Relaxed surfaces of KNa11Rh6F36 (P3)

Miller indices refer to the conventional cell with roughly a = 9.4 Å, c = 9.0 Å. A slab's termination, or an adsorbate's site, needn't be the most stable one. Unless it was free, the lattice is the bulk crystal's, which may come from another functional.

A (0001) slab (72 F, 2 K, 22 Na and 12 Rh atoms), relaxed in r2SCAN with the first 54 atoms held:
108
Lattice="9.4683 0 0 -4.7341 8.1998 0 0 0 33.2378" pbc="T T F"
Na 0 0 12.48
Na 0 5.467 12.542
Na 4.734 2.733 12.639
F 2.95 1.547 13.386
F 6.653 1.781 13.386
F -0.069 2.072 13.406
F -1.76 4.308 13.357
F 1.883 4.522 13.357
F 4.599 4.871 13.386
F 2.974 7.104 13.406
F -2.905 7.223 13.406
F -0.123 7.57 13.357
Rh -1.569 2.755 14.455
Rh 3.133 5.464 14.455
Rh -1.564 8.181 14.455
F 4.514 0.943 15.491
F 6.395 3.438 15.491
F -0.319 3.74 15.507
F 3.294 3.819 15.491
F 1.655 6.053 15.507
F -1.336 6.607 15.507
F 1.765 0.593 15.578
F 8.072 1.232 15.578
F 4.365 6.375 15.578
Na 1.562 2.734 16.381
Na -3.147 5.48 16.381
Na 1.585 8.186 16.381
Na 4.734 2.733 16.857
Na 0 5.467 17.154
K 0 0 17.679
F 3.096 1.527 17.908
F 6.598 1.917 17.908
F -0.186 2.446 17.889
F 4.509 4.755 17.908
F 2.709 6.816 17.889
F -2.523 7.138 17.889
F 1.768 4.314 18.05
F -1.882 4.512 18.05
F 0.114 7.574 18.05
Rh -1.644 2.85 19.028
Rh 3.087 5.351 19.028
Rh -1.444 8.198 19.028
F 1.667 0.617 19.962
F 8.101 1.135 19.962
F 4.435 6.448 19.962
F -0.38 3.738 20.143
F 1.687 6.002 20.143
F -1.307 6.66 20.143
F 4.447 0.998 20.168
F 6.38 3.352 20.168
F 3.375 3.85 20.168
Na 1.54 2.686 20.96
Na -3.178 5.523 20.96
Na 1.638 8.19 20.96
K 0 0 7.784
F 2.906 1.526 8.784
F 6.694 1.754 8.784
F -1.806 4.266 8.845
F 1.942 4.503 8.845
F 4.603 4.921 8.784
F -0.137 7.631 8.845
F -0.104 2.237 8.884
F 2.849 6.991 8.884
F -2.744 7.171 8.884
Na 4.734 2.733 9.191
Na 0 5.467 9.36
Rh -1.578 2.744 9.922
Rh 3.147 5.461 9.922
Rh -1.569 8.195 9.922
F 1.706 0.608 11.007
F 4.436 1.046 10.956
F 8.089 1.174 11.007
F 6.345 3.318 10.956
F -0.283 3.794 11.004
F 3.422 3.835 10.956
F 1.59 6.058 11.004
F 4.408 6.418 11.007
F -1.307 6.548 11.004
Na 1.544 2.734 11.861
Na -3.138 5.495 11.861
Na 1.594 8.17 11.861
Na 0 0 21.546
Na 4.734 2.733 21.728
Na 0 5.467 21.706
F 2.873 1.632 22.523
F 6.618 1.673 22.523
F -0.049 2.122 22.504
F -1.85 4.354 22.515
F 1.889 4.42 22.515
F 4.711 4.895 22.523
F 2.921 7.096 22.504
F -2.872 7.181 22.504
F -0.038 7.625 22.515
Rh 3.151 0.002 23.571
Rh 7.891 2.728 23.571
Rh 3.161 5.47 23.571
Na 6.317 0.004 24.341
Na 1.579 2.727 24.341
Na 6.307 5.469 24.341
F 4.357 0.986 24.64
F 6.436 3.28 24.64
F -0.372 3.729 24.625
F 3.41 3.933 24.64
F 1.691 6.013 24.625
F -1.319 6.657 24.625
F 1.704 0.537 24.655
F 8.151 1.208 24.655
F 4.347 6.456 24.655

A (0001) slab (72 F, 2 K, 22 Na and 12 Rh atoms), relaxed in r2SCAN with the first 54 atoms held:
108
Lattice="9.4683 0 0 -4.7341 8.1998 0 0 0 33.117" pbc="T T F"
Na 4.734 2.733 12.157
Na 0 5.467 12.454
K 0 0 12.979
F 3.096 1.527 13.209
F 6.598 1.917 13.209
F -0.186 2.446 13.19
F 4.509 4.755 13.209
F 2.709 6.816 13.19
F -2.523 7.138 13.19
F 1.768 4.314 13.35
F -1.882 4.512 13.35
F 0.114 7.574 13.35
Rh -1.644 2.85 14.328
Rh 3.087 5.351 14.328
Rh -1.444 8.198 14.328
F 1.667 0.617 15.262
F 8.101 1.135 15.262
F 4.435 6.448 15.262
F -0.38 3.738 15.443
F 1.687 6.002 15.443
F -1.307 6.66 15.443
F 4.447 0.998 15.468
F 6.38 3.352 15.468
F 3.375 3.85 15.468
Na 1.54 2.686 16.26
Na -3.178 5.523 16.26
Na 1.638 8.19 16.26
Na 0 0 16.857
Na 0 5.467 16.919
Na 4.734 2.733 17.016
F -1.76 4.308 17.734
F 1.883 4.522 17.734
F -0.123 7.57 17.734
F 2.95 1.547 17.763
F 6.653 1.781 17.763
F -0.069 2.072 17.783
F 4.599 4.871 17.763
F 2.974 7.104 17.783
F -2.905 7.223 17.783
Rh -1.569 2.755 18.832
Rh 3.133 5.464 18.832
Rh -1.564 8.181 18.832
F 4.514 0.943 19.868
F 6.395 3.438 19.868
F -0.319 3.74 19.884
F 3.294 3.819 19.868
F 1.655 6.053 19.884
F -1.336 6.607 19.884
F 1.765 0.593 19.955
F 8.072 1.232 19.955
F 4.365 6.375 19.955
Na 1.562 2.734 20.758
Na -3.147 5.48 20.758
Na 1.585 8.186 20.758
F -1.802 4.245 8.601
F 1.958 4.517 8.601
F -0.157 7.637 8.601
F 2.884 1.497 8.653
F 6.729 1.749 8.653
F -0.053 2.173 8.739
F 4.589 4.953 8.653
F 2.879 7.068 8.739
F -2.826 7.159 8.739
Na 0 5.467 8.911
Na 0 0 9.043
Na 4.734 2.733 8.97
Rh -1.584 2.761 9.725
Rh 3.135 5.448 9.725
Rh -1.552 8.191 9.725
F 4.549 1.045 10.711
F 6.289 3.417 10.711
F 3.365 3.738 10.711
F -0.359 3.832 10.785
F 1.595 5.973 10.785
F -1.236 6.595 10.785
F 1.716 0.558 10.855
F 8.127 1.207 10.855
F 4.359 6.434 10.855
Na 1.542 2.756 11.603
Na -3.119 5.487 11.603
Na 1.577 8.157 11.603
Na 4.734 2.733 21.253
Na 0 5.467 21.547
K 0 0 22.059
F 2.993 1.563 22.286
F 6.618 1.811 22.286
F -0.11 2.461 22.35
F 4.591 4.826 22.286
F 2.658 6.874 22.35
F -2.548 7.064 22.35
F 1.79 4.266 22.47
F -1.935 4.517 22.47
F 0.145 7.617 22.47
Rh 3.268 0.033 23.427
Rh 7.805 2.814 23.427
Rh 3.129 5.353 23.427
F 1.662 0.593 24.342
F 8.124 1.142 24.342
Na 1.509 2.793 24.296
Na -3.07 5.497 24.296
F 4.417 6.464 24.342
Na 1.561 8.11 24.296
F 4.356 1.08 24.54
F 6.355 3.233 24.54
F 3.491 3.887 24.54
F -0.514 3.745 24.591
F 1.748 5.882 24.591
F -1.234 6.773 24.591

A (11-20) slab (108 F, 3 K, 33 Na and 18 Rh atoms), relaxed in r2SCAN with the first 54 atoms held:
162
Lattice="9.077 0 0 0 16.3996 0 0 0 28.3368" pbc="T T F"
Na 4.223 5.513 12.514
Na 8.721 5.465 12.537
Na 4.223 10.877 12.531
Na 4.223 0.009 12.612
Na 8.721 0.014 12.559
F 7.847 2.146 12.629
F 3.225 7.583 12.641
Na 8.721 10.92 12.561
F 3.431 13.048 12.62
F 7.831 12.962 12.635
F 3.406 2.198 12.661
F 1.313 3.886 12.742
F 7.918 7.607 12.739
F 5.746 9.176 12.803
F 1.172 14.482 12.838
F 5.697 3.678 12.857
F 5.726 14.618 12.893
F 1.153 9.262 13.185
F 1.153 1.384 13.683
F 1.313 11.888 13.826
F 5.746 1.096 13.948
F 5.726 6.653 13.924
F 5.697 12.091 13.949
Rh 6.795 2.736 14.107
Rh 2.291 2.849 14.062
F 1.172 6.673 14.07
Rh 6.795 8.218 14.144
Rh 2.291 13.549 14.064
Rh 6.795 13.645 14.139
F 3.431 4.35 14.349
F 7.831 4.381 14.268
Rh 2.291 8.201 14.265
F 7.918 15.167 14.312
F 3.225 15.265 14.341
F 3.406 9.74 14.401
F 7.847 9.793 14.372
F 7.918 1.825 15.339
F 3.406 12.662 15.328
F 3.225 1.752 15.409
F 3.431 7.201 15.421
F 7.847 12.66 15.389
F 1.172 3.444 15.483
F 7.831 7.257 15.488
F 1.153 13.954 15.522
F 5.726 3.328 15.573
F 5.697 8.83 15.585
F 5.746 14.327 15.639
K 0.942 0 15.708
Na 4.82 0 15.708
Na 0.12 5.467 15.708
Na 4.979 5.467 15.708
Na 0.417 10.933 15.708
Na 4.882 10.933 15.708
F 1.313 8.826 15.823
F 3.37 4.882 7.875
F 7.798 10.296 7.888
F 3.5 10.381 7.9
F 1.576 12.2 7.926
Na 8.953 13.687 7.948
Na 4.209 2.743 8.02
Na 8.755 2.654 8.034
F 7.874 4.762 8.013
Na 4.19 13.63 7.992
F 3.275 15.69 8.03
F 7.868 15.72 8.02
Na 4.284 8.21 8.054
Na 8.642 8.203 8.056
F 1.221 0.927 8.218
F 5.801 0.992 8.168
F 1.179 6.397 8.186
F 5.84 6.481 8.164
F 5.721 11.91 8.158
F 1.224 9.552 8.767
F 1.29 3.713 9.097
F 5.714 3.829 9.181
F 5.683 14.78 9.192
F 5.758 9.29 9.266
Rh 2.354 11.013 9.264
Rh 2.282 5.376 9.35
Rh 6.81 5.435 9.427
Rh 6.809 10.941 9.373
F 1.166 14.761 9.355
Rh 6.789 16.376 9.434
F 7.89 12.564 9.495
Rh 2.264 16.368 9.483
F 3.38 1.564 9.65
F 7.908 1.557 9.708
F 7.941 6.992 9.712
F 3.267 7.058 9.654
F 3.489 12.465 9.734
F 3.405 4.43 10.574
F 3.2 9.867 10.635
F 7.946 10.002 10.584
F 7.802 4.421 10.709
F 1.169 11.576 10.656
F 7.791 15.393 10.739
F 1.191 5.779 10.849
F 3.333 15.419 10.754
F 1.222 0.637 10.94
F 5.718 0.605 10.888
F 5.729 6.097 10.864
K 0.976 8.249 10.933
F 5.799 11.557 10.876
Na 4.912 2.708 10.968
Na 0.392 2.766 11.011
Na 4.843 8.198 11.024
Na 0.165 13.612 10.992
Na 4.987 13.684 11.004
Na 4.18 2.724 17.244
Na 4.205 13.727 17.224
Na 8.621 13.683 17.236
Na 8.677 2.719 17.273
F 3.384 4.861 17.312
Na 4.159 8.217 17.283
Na 8.741 8.2 17.331
F 3.231 15.811 17.345
F 7.859 4.824 17.396
F 3.358 10.367 17.382
F 7.872 10.353 17.372
F 7.928 15.835 17.426
F 5.747 11.948 17.545
F 5.758 0.978 17.574
F 1.2 6.371 17.586
F 5.775 6.48 17.628
F 1.236 12.019 17.577
F 1.205 1.148 17.922
F 1.246 3.78 18.518
F 5.713 3.876 18.566
F 5.707 9.364 18.572
F 1.146 9.461 18.55
F 5.751 14.794 18.571
F 1.144 14.949 18.72
Rh 2.3 5.391 18.799
Rh 2.276 10.992 18.827
Rh 6.791 10.972 18.818
Rh 6.808 0.012 18.854
Rh 6.82 5.463 18.87
Rh 2.319 0.034 18.988
F 3.379 12.575 19.04
F 7.861 12.597 19.041
F 3.458 1.553 19.147
F 7.829 1.66 19.105
F 3.305 7.064 19.071
F 7.928 7.052 19.122
F 3.379 4.381 19.998
F 7.825 4.419 20.099
F 3.244 9.909 20.096
F 7.792 10.005 20.096
F 3.369 15.326 20.106
F 7.825 15.424 20.123
Na 0.388 2.65 20.196
Na 4.859 8.18 20.179
Na 4.897 13.67 20.22
F 5.728 0.605 20.297
Na 4.983 2.745 20.26
F 1.257 5.861 20.299
F 5.774 6.105 20.319
F 1.229 11.622 20.293
F 5.724 11.598 20.259
Na 0.245 13.671 20.264
F 1.391 0.676 20.569
K 0.578 8.299 20.662

A (2-1-11) slab (108 F, 3 K, 33 Na and 18 Rh atoms), relaxed in r2SCAN with the first 78 atoms held:
162
Lattice="13.1164 0 0 2.8642 12.7999 0 0 0 29.4041" pbc="T T F"
F 9.249 1.881 11.978
Na 9.617 7.703 12.032
F 2.492 10.045 11.997
F 6.618 0.407 12.147
Na 13.078 3.471 12.061
Na 6.31 12.058 12.105
F 3.208 4.611 12.247
F 13.036 8.862 12.227
F 1.885 2.317 12.328
F 5.617 5.86 12.297
F 8.212 10.842 12.331
F 11.578 6.619 12.399
F 13.227 12.367 12.738
F 8.297 5.856 12.772
F 5.031 10.241 12.849
F 11.782 1.747 12.874
F 3.856 7.813 12.939
F 6.93 3.594 13.09
Na 10.328 4.83 13.121
F 14.165 6.555 13.149
Na 6.969 9.011 13.136
F 10.753 10.952 13.137
Na 0.617 0.506 13.208
F 4.379 2.3 13.229
Rh 10.098 1.232 13.6
Rh 3.408 9.583 13.603
Rh 6.679 5.351 13.78
Na 6.365 1.596 14.056
F 12.372 4.116 14.107
F 8.987 8.45 14.082
Na 3.153 6.027 14.193
F 5.539 12.66 14.153
F 8.438 0.666 14.343
F 2.882 11.36 14.279
F 9.844 2.953 14.383
F 6.439 7.131 14.417
F 14.957 8.846 14.369
K 13.215 10.585 14.436
F 5.049 4.846 14.709
F 1.782 4.178 14.9
F 8.124 12.609 14.897
F 11.495 8.447 15.03
F 0.509 1.812 15.097
F 10.146 6.145 15.067
F 6.718 10.367 15.075
F 10.944 0.504 15.227
Na 3.746 3.018 15.241
Na 13.462 7.28 15.221
F 4.278 9.143 15.239
Na 10.044 11.53 15.243
F 7.675 4.868 15.333
Rh 13.269 3.628 15.723
Rh 9.828 7.896 15.756
Rh 6.437 12.132 15.752
F 5.91 2.277 16.195
F 2.414 6.913 16.175
Na 15.899 12.734 16.23
Na 9.727 4.289 16.303
F 12.9 5.439 16.345
Na 6.243 8.502 16.258
F 3.337 1.093 16.424
F 9.49 9.642 16.445
F 11.63 3.074 16.529
F 8.166 7.348 16.526
F 11.899 10.891 16.494
F 4.743 11.65 16.597
F 3.528 4.599 16.936
F 8.449 2.473 17.047
F 14.579 10.887 16.97
F 7.273 0.044 17.137
F 4.947 6.778 17.072
Na 10.386 1.243 17.333
F 1.054 3.183 17.335
F 13.211 8.625 17.287
Na 3.493 9.861 17.319
F 7.33 11.586 17.346
Na 6.898 5.537 17.405
F 10.661 7.331 17.427
F 9.322 5.028 7.793
F 12.82 0.762 7.919
F 5.942 9.699 7.915
F 7.234 7.318 8.363
F 10.949 2.944 8.605
F 11.794 5.407 8.739
F 8.417 9.605 8.721
F 3.562 11.193 8.78
Na 6.9 11.924 8.79
F 2.186 0.566 8.898
Na 13.408 3.768 8.981
Na 10.213 8.211 9.092
Rh 10.223 4.574 9.344
Rh 6.766 8.83 9.346
Rh 0.446 0.152 9.499
F 2.712 3.414 9.967
F 8.653 3.624 9.963
F 12.358 7.717 9.997
F 5.079 7.959 9.957
F 8.901 11.916 9.955
K 6.965 5.527 10.141
F 9.567 6.282 10.123
F 14.683 12.45 10.167
F 13.169 1.959 10.26
Na 10.829 1.654 10.406
Na 4.027 9.878 10.428
F 6.268 10.424 10.365
F 1.833 7.61 10.687
F 11.474 11.925 10.69
F 5.289 3.424 10.76
F 3.924 1.115 10.906
F 13.547 5.337 10.853
F 10.222 9.568 10.905
F 11.066 4.012 11.019
F 7.558 8.126 10.971
Na 13.442 10.761 11.039
Na 7.206 2.265 11.106
Na 3.699 6.523 11.105
F 4.07 12.316 11.177
Rh 13.271 7.108 11.535
Rh 9.851 11.397 11.512
Rh 3.574 2.862 11.552
Rh 6.816 1.817 17.814
Rh 3.274 6.257 17.803
Rh 12.966 10.387 17.998
F 12.469 0.854 18.301
Na 12.676 6.667 18.259
F 5.599 9.345 18.311
Na 9.48 11.016 18.315
F 9.022 5.08 18.373
F 6.293 3.607 18.482
F 5.24 1.143 18.601
F 1.622 5.721 18.563
F 3.038 7.991 18.585
F 12.738 12.177 18.631
K 3.331 2.901 18.869
Na 12.55 3.144 18.889
F 11.345 9.893 18.946
Na 5.69 11.646 18.858
Na 9.179 7.426 19.036
F 1.872 0.795 19.237
F 10.262 2.718 19.153
F 6.923 6.941 19.214
F 8.139 9.382 19.165
F 3.436 11.224 19.197
F 11.598 5.067 19.326
F 7.739 1.331 19.396
F 4.178 5.482 19.369
F 14.006 9.863 19.488
Rh 0.192 0.231 19.971
Rh 9.857 4.429 20.021
Rh 6.493 8.755 19.958
Na 6.302 5.068 20.297
Na 9.705 0.921 20.431
Na 2.962 9.415 20.4
F 14.481 12.538 20.65
F 13.045 2 20.672
F 8.141 3.855 20.702
F 4.851 8.171 20.674
F 6.148 10.504 20.662
F 9.526 6.106 20.781
F 10.66 3.732 21.533
F 7.416 8.239 21.474
F 3.883 12.456 21.518

A (01-11) slab (72 F, 2 K, 22 Na and 12 Rh atoms), relaxed in r2SCAN with the first 48 atoms held:
108
Lattice="9.4683 0 0 -4.7341 12.2323 0 0 0 29.5157" pbc="T T F"
F 4.857 11.386 12.056
F 7.813 1.765 12.372
Rh 1.644 6.525 12.356
Na 3.147 2.798 12.532
F 5.103 1.603 12.658
F 1.336 1.394 12.783
F -1.768 4.818 12.786
F 1.882 4.686 12.933
Na 0 3.381 13.04
F 4.959 4.417 13.019
Rh -3.17 11.79 13.246
F 3.088 7.035 13.492
Na -1.54 8.068 13.529
F -2.95 9.948 13.691
F 0.38 6.758 13.761
F 6.093 6.701 13.861
F 2.815 9.79 13.865
Na 4.734 8.598 14.07
F 0.069 9.61 14.094
Rh 6.381 4.849 14.211
Na 7.883 0.984 14.54
F 6.759 3.022 14.535
F -1.765 12.214 14.452
F -4.514 11.915 14.653
F 2.523 2.806 14.774
F 1.396 11.785 14.927
F -0.114 2.633 15.205
Rh 1.569 9.931 15.304
K 4.734 1.938 15.421
F -1.687 5.24 15.442
Na 3.178 6.167 15.634
F 5.033 4.806 15.651
F 1.76 8.075 15.721
F 1.307 4.799 15.93
F -1.883 7.932 15.879
Na 0 6.694 16.034
F 4.869 7.719 16.158
Rh 1.444 2.94 16.324
F 3.073 10.242 16.505
Na -1.562 11.374 16.58
F 1.639 1.085 16.708
F 0.319 10.052 16.74
F -3.294 9.986 16.788
Na 4.734 11.728 16.898
F 7.605 0.823 16.997
Rh -3.133 8.115 17.314
F 4.92 0.455 17.377
F 3.067 3.219 17.409
F 2.727 3.08 7.748
F 0.031 2.94 8.103
F 1.361 5.083 8.805
F -1.664 7.965 8.856
F 5.063 7.902 8.976
Rh 1.533 3.209 9.143
K 0.918 7.467 9.129
F 1.647 1.283 9.465
F -3.041 10.139 9.639
Na -1.733 11.894 9.596
F 7.529 0.997 9.809
F 4.867 0.806 10.092
Rh -3.013 8.272 10.145
F 2.989 3.475 10.384
Na -1.515 4.67 10.55
F 6.48 6.355 10.588
F 6.179 3.183 10.677
F 0.305 3.273 10.692
Na 4.692 4.999 10.748
Na -0.013 1.006 10.836
F 2.877 6.328 10.934
Rh 6.306 1.302 11.207
F 0.206 6.053 11.212
F -1.567 8.678 11.377
F 5.159 8.582 11.54
F 1.442 8.399 11.672
Na 3.248 9.873 11.652
F 1.744 11.62 11.672
F -1.833 11.675 11.834
Na -0.044 10.362 12.09
Na -1.56 4.321 17.446
F 6.105 2.97 17.83
F 0.297 3.098 17.853
Na 4.643 4.79 17.926
F 6.488 6.229 17.958
F -0.009 5.992 18.139
F 2.731 6.07 18.141
F -1.643 8.542 18.427
Rh 6.401 1.105 18.46
Na 3.202 1.476 18.802
F 5.137 8.285 18.772
F 1.392 8.355 18.831
Na 3.276 9.61 18.763
F -1.826 11.427 18.894
Na 0.026 10.101 19.022
F 4.966 11.15 19.14
F 1.889 11.493 19.064
Rh 1.347 6.486 19.426
F 7.793 1.777 19.537
F 5.15 1.412 19.836
F 1.481 1.136 20.089
Na 0.18 2.825 20.113
F 1.338 4.663 20.074
Na -2.274 7.537 20.275
Rh -3.091 11.445 20.414
F -0.1 6.902 20.592
F 2.641 6.954 20.662
F -2.848 9.571 20.765
F -1.621 11.768 21.484
F -4.314 11.532 21.786
